Crystal record: RaCa2Sb2 (P-3m1)

The starting structure is a guess, made by putting other elements into another crystal's structure, with its cell estimated from like compounds, by learned potentials and a fit to DFT's volumes.

Our DFT code relaxed the cell in HSE06, with our DFT code's soft PAW datasets, plane waves to 540 eV, Gaussian smearing of 0.02 eV. That geometry also served for the hybrid HISS+SOC (our DFT code). A copy was also relaxed with r2SCAN (our DFT code) and the machine-learned potential PET-MAD-S 1.6.

Computing times, on virtual CPUs of a shared AMD EPYC server
Method | k-points | One run
HSE06 (our DFT code) | 6×6×3 | 40 s on 4 CPUs
HSE06 (VASP) | 3×3×2 | not given
r2SCAN (our DFT code) | 6×6×3 | 38 s on 1 CPU
SCAN (VASP) | 6×6×3 | not given
HISS+SOC (our DFT code) | 3×3×2 | 7.6 min on 2 CPUs
PET-MAD-S 1.6 | n/a | under 1 s on 1 CPU
One run is the wall time to compute the 5-atom cell from scratch, at fixed geometry with those k-points, plus any analysis of its bands, orbitals and charges, which differs between methods. Semilocal runs correct the energies, forces and stresses of HSE06 (VASP) and HISS+SOC (our DFT code) for a coarse k-mesh, and a single run's time leaves them out.

HISS is a doubly range-separated hybrid on PBE, with exact exchange only at middle range.

The crystal is trigonal (P-3m1). Its primitive cell in extended XYZ format, in Å:
5
Lattice="5.2219 0 0 -2.611 4.5223 0 0 0 8.5812" pbc="T T T"
Ca 0 3.015 3.142
Ca 2.611 1.507 5.439
Sb 0 3.015 6.371
Sb 2.611 1.507 2.21
Ra 0 0 0

At 0 K, PBEsol in our DFT code finds no imaginary vibration at the zone centre.

Property | HSE06 | r2SCAN | HISS+SOC | PET-MAD-S 1.6
Band gap (eV) | 1.86 | 1.64 | 1.86 | n/a
Formation energy (eV/atom) | −1.170 | −1.252 | n/a | −1.228
Volume per atom (Å³) | 40.53 | 40.62 | n/a | 40.80
Bulk modulus (GPa) | n/a | n/a | n/a | 32
Harmonic-mean electron mass (m_e) | n/a | 0.538 | 0.486 | n/a
Harmonic-mean hole mass (m_e) | n/a | 0.58 | 0.47 | n/a

In HSE06 the gap is indirect; the valence edge is mainly Sb p. N12 in the program VASP disagrees on the formation energy, giving −0.785 eV/atom.